Relaxed surfaces of SnSi2As2Zn2Se (P-4m2)

Miller indices refer to the conventional cell with roughly a = 4.0 Å, c = 11.4 Å. A slab's termination, or an adsorbate's site, needn't be the most stable one. Unless it was free, the lattice is the bulk crystal's, which may come from another functional.

A (001) slab (4 As, 2 Se, 4 Si, 2 Sn and 4 Zn atoms), relaxed in r2SCAN with the first 6 atoms held:
16
Lattice="5.7099 0 0 0 5.7099 0 0 0 25.7303" pbc="T T F"
As 2.855 0 11.349
As 0 2.855 11.349
Si 4.282 1.427 12.725
Si 1.427 4.282 12.725
Sn 0 0 14.289
Sn 2.855 2.855 14.289
Zn 4.282 1.427 8.345
Se 2.697 3.013 8.495
Se 0.158 5.552 8.495
Zn 1.427 1.427 9.97
Zn 4.282 4.282 9.97
Si 1.427 1.427 15.871
Si 4.282 4.282 15.871
As 3.051 0.196 17.309
As 5.514 2.659 17.309
Zn 1.427 4.282 17.569

A (001) slab (2 As, 1 Se, 2 Si, 1 Sn and 2 Zn atoms), relaxed in r2SCAN with the first 4 atoms held:
8
Lattice="4.0375 0 0 0 4.0375 0 0 0 24.3698" pbc="T T F"
Zn 0 2.019 9.988
As 2.019 2.019 11.349
Si 2.019 0 12.725
Sn 0 0 14.289
Zn 2.019 0 7.119
Se 0 0 8.493
Si 0 2.019 15.908
As 2.019 2.019 17.266

A (114) slab (12 As, 6 Se, 12 Si, 6 Sn and 12 Zn atoms), relaxed in r2SCAN:
48
Lattice="5.7099 0 0 0 16.1716 0 0 0 24.5749" pbc="T T F"
Si 4.4 5.376 6.691
As 0.432 3.809 7.074
As 5.505 11.802 7.05
Se 0.072 15.918 7.133
Sn 5.179 7.74 7.459
Zn 4.829 1.865 7.684
Zn 4.562 13.926 7.739
Si 4.196 10.108 7.8
Si 1.66 3.962 9.091
Sn 3.057 6.181 9.098
As 2.966 1.931 9.231
Zn 1.114 12.118 9.161
Zn 1.426 16.159 9.156
Se 2.706 14.058 9.273
Si 1.273 8.103 9.358
As 2.538 10.14 9.42
Si 4.38 1.954 11.199
Sn 0.135 4.093 11.205
Zn 4.217 14.207 11.245
As 0.041 16.141 11.207
Zn 4.162 10.098 11.337
Se 5.55 12.139 11.269
Si 4.286 6.169 11.369
As 5.647 8.139 11.374
Zn 1.307 12.208 13.238
As 2.792 14.167 13.201
Si 1.431 16.137 13.206
Zn 1.362 8.099 13.329
Se 2.695 10.167 13.306
Sn 2.99 2.041 13.37
Si 1.525 4.181 13.376
As 2.896 6.166 13.368
As 5.393 12.166 15.155
Si 4.128 14.203 15.217
As 0.111 4.203 15.344
Se 5.561 8.248 15.302
Zn 4.281 6.147 15.419
Zn 3.969 10.189 15.414
Si 4.515 2.172 15.484
Sn 0.202 16.125 15.477
Zn 1.707 8.38 16.836
Si 1.341 12.198 16.774
Zn 1.974 4.27 16.89
Sn 2.324 14.566 17.116
Se 2.927 6.388 17.442
As 3.287 2.326 17.501
As 2.65 10.505 17.525
Si 1.545 0.758 17.884

A (112) slab (10 As, 5 Se, 10 Si, 5 Sn and 10 Zn atoms), relaxed in r2SCAN:
40
Lattice="5.7099 0 0 0 12.795 0 0 0 27.1241" pbc="T T F"
As 5.595 6.575 7.303
Sn 3.623 8.313 8.057
Se 5.614 2.417 8.323
Zn 4.631 4.607 8.334
Si 3.334 10.891 8.531
Si 1.508 6.964 9.008
Zn 4.463 0.682 9.518
As 5.576 11.28 9.615
As 2.683 4.982 9.753
Zn 1.194 3.113 10.275
Si 3.942 9.753 10.515
Sn 5.623 7.729 10.941
Se 2.6 1.206 10.994
Si 4.14 5.663 11.544
Zn 1.119 12.136 11.657
As 5.488 3.767 12.191
As 2.531 10.288 12.395
Zn 4.003 1.949 12.896
Si 1.167 8.445 13.068
Se 5.418 0.027 13.562
Sn 2.708 6.425 13.562
Si 1.167 4.405 14.056
Zn 4.003 10.9 14.228
As 2.531 2.562 14.729
As 5.488 9.083 14.933
Zn 1.119 0.714 15.467
Si 4.14 7.187 15.581
Se 2.6 11.643 16.13
Sn 5.623 5.121 16.183
Si 3.942 3.097 16.609
Zn 1.194 9.737 16.85
As 2.683 7.868 17.371
As 5.576 1.57 17.509
Zn 4.463 12.167 17.606
Si 1.508 5.886 18.116
Si 3.334 1.959 18.593
Zn 4.631 8.243 18.79
Se 5.614 10.432 18.801
Sn 3.623 4.537 19.067
As 5.595 6.275 19.821

A (113) slab (20 As, 10 Se, 20 Si, 10 Sn and 20 Zn atoms), relaxed in r2SCAN with the first 30 atoms held:
80
Lattice="5.7099 0 0 0 28.5983 0 0 0 25.7107" pbc="T T F"
Zn 4.282 2.589 10.859
Zn 1.427 16.888 10.859
As 0 0.645 11.187
As 2.855 14.944 11.187
Si 1.427 12.987 11.506
Si 4.282 27.286 11.506
Sn 2.855 10.879 11.712
Sn 0 25.178 11.712
Si 1.427 8.772 11.918
Si 4.282 23.071 11.918
As 2.855 6.814 12.237
As 0 21.114 12.237
Zn 1.427 4.87 12.565
Zn 4.282 19.169 12.565
Se 2.855 2.875 12.855
Se 0 17.174 12.855
Zn 1.427 0.879 13.145
Zn 4.282 15.178 13.145
As 0 13.234 13.474
As 2.855 27.533 13.474
Si 4.282 11.277 13.792
Si 1.427 25.576 13.792
Sn 0 9.169 13.998
Sn 2.855 23.468 13.998
Si 4.282 7.062 14.205
Si 1.427 21.361 14.205
As 0 5.104 14.523
As 2.855 19.403 14.523
Zn 4.282 3.16 14.851
Zn 1.427 17.459 14.851
Sn 5.024 0.907 7.169
Si 1.327 11.304 7.187
As 3.267 10.158 7.628
As 0.382 24.808 7.558
Si 4.939 26.935 7.805
Se 3.028 6.185 8.132
Se 0.071 20.662 8.169
Zn 1.882 8.27 8.423
Zn 4.805 22.88 8.394
As 0.025 16.55 8.746
As 2.858 2 8.788
Zn 1.89 4.231 8.914
Zn 4.683 18.701 9.086
Si 1.182 0.283 9.168
Sn 0.224 12.641 9.221
Sn 2.897 26.93 9.378
Si 4.526 14.812 9.526
Si 4.443 10.521 9.682
Si 1.551 24.798 9.673
As 2.924 22.831 9.922
As 0.048 8.504 9.977
Zn 4.274 6.548 10.223
Zn 1.395 20.923 10.195
Se 0.041 4.541 10.506
Se 2.798 18.917 10.595
Se 2.798 15.43 15.116
Se 0.041 1.208 15.205
Zn 1.395 13.424 15.515
Zn 4.274 27.8 15.487
As 0.048 25.843 15.734
As 2.924 11.517 15.789
Si 1.551 9.549 16.038
Si 4.443 23.826 16.029
Si 4.526 19.535 16.185
Sn 2.897 7.417 16.333
Si 1.182 5.466 16.543
Sn 0.224 21.706 16.49
Zn 4.683 15.646 16.625
Zn 1.89 1.518 16.797
As 2.858 3.749 16.923
As 0.025 17.798 16.965
Zn 4.805 11.467 17.317
Zn 1.882 26.077 17.287
Se 0.071 13.685 17.542
Se 3.028 28.163 17.578
Si 4.939 7.412 17.906
As 3.267 24.19 18.082
As 0.382 9.539 18.152
Sn 5.024 4.842 18.542
Si 1.327 23.043 18.524
